Relaxed crystal structures

LaCuBiSb (P4/nmm), relaxed in r2SCAN:
{"group": "P4/nmm", "origin": 2, "cell": {"a": 4.45, "c": 10.5}, "sites": [["La", "2c", 0.25, 0.25, 0.2515], ["Cu", "2a", 0.75, 0.25, 0], ["Sb", "2b", 0.75, 0.25, 0.5], ["Bi", "2c", 0.25, 0.25, 0.8482]]}

TiNb3Cu2 (P4mm), relaxed in r2SCAN:
{"group": "P4mm", "cell": {"a": 3.245, "c": 8.996}, "sites": [["Cu", "1a", 0, 0, 0], ["Cu", "1b", 0.5, 0.5, 0.1375], ["Ti", "1a", 0, 0, 0.2912], ["Nb", "1b", 0.5, 0.5, 0.4778], ["Nb", "1a", 0, 0, 0.6575], ["Nb", "1b", 0.5, 0.5, 0.8376]]}

Ti2NbMoCu2 (P4mm), relaxed in r2SCAN:
{"group": "P4mm", "cell": {"a": 3.173, "c": 8.912}, "sites": [["Cu", "1a", 0, 0, 0], ["Cu", "1b", 0.5, 0.5, 0.1407], ["Ti", "1a", 0, 0, 0.2991], ["Nb", "1b", 0.5, 0.5, 0.4913], ["Mo", "1a", 0, 0, 0.6669], ["Ti", "1b", 0.5, 0.5, 0.839]]}

Ti2NbMoCu2 (Pmma), relaxed in r2SCAN:
{"group": "Pmma", "cell": {"a": 4.505, "b": 4.471, "c": 8.897}, "sites": [["Nb", "2e", 0.25, 0, 0.4136], ["Mo", "2f", 0.25, 0.5, 0.5887], ["Ti", "2e", 0.25, 0, 0.7698], ["Ti", "2f", 0.25, 0.5, 0.2291], ["Cu", "2e", 0.25, 0, 0.0705], ["Cu", "2f", 0.25, 0.5, 0.9292]]}

Ti2NbMo2Cu3 (P4/mmm), relaxed in r2SCAN:
{"group": "P4/mmm", "cell": {"a": 3.175, "c": 11.623}, "sites": [["Cu", "1a", 0, 0, 0], ["Cu", "2h", 0.5, 0.5, 0.1046], ["Ti", "2g", 0, 0, 0.2333], ["Mo", "2h", 0.5, 0.5, 0.3593], ["Nb", "1b", 0, 0, 0.5]]}

TiTa3Cu2 (P4mm), relaxed in r2SCAN:
{"group": "P4mm", "cell": {"a": 3.235, "c": 9.025}, "sites": [["Cu", "1a", 0, 0, 0], ["Cu", "1b", 0.5, 0.5, 0.1385], ["Ti", "1a", 0, 0, 0.292], ["Ta", "1b", 0.5, 0.5, 0.4769], ["Ta", "1a", 0, 0, 0.6593], ["Ta", "1b", 0.5, 0.5, 0.8406]]}

Ti2Nb2CuZn (P4mm), relaxed in r2SCAN:
{"group": "P4mm", "cell": {"a": 3.236, "c": 9.109}, "sites": [["Cu", "1a", 0, 0, 0], ["Zn", "1b", 0.5, 0.5, 0.1412], ["Ti", "1a", 0, 0, 0.3071], ["Nb", "1b", 0.5, 0.5, 0.4808], ["Nb", "1a", 0, 0, 0.6595], ["Ti", "1b", 0.5, 0.5, 0.8383]]}

MgTi3Mo2Cu2 (P4/mmm), relaxed in r2SCAN:
{"group": "P4/mmm", "cell": {"a": 3.163, "c": 12.318}, "sites": [["Mg", "1a", 0, 0, 0], ["Cu", "2h", 0.5, 0.5, 0.1302], ["Ti", "2g", 0, 0, 0.2527], ["Mo", "2h", 0.5, 0.5, 0.3703], ["Ti", "1b", 0, 0, 0.5]]}

Ti2Nb2CuZn (Pmma), relaxed in r2SCAN:
{"group": "Pmma", "cell": {"a": 4.588, "b": 4.582, "c": 9.083}, "sites": [["Nb", "2e", 0.25, 0, 0.4129], ["Nb", "2f", 0.25, 0.5, 0.5912], ["Ti", "2e", 0.25, 0, 0.7677], ["Ti", "2f", 0.25, 0.5, 0.2359], ["Cu", "2e", 0.25, 0, 0.072], ["Zn", "2f", 0.25, 0.5, 0.9293]]}
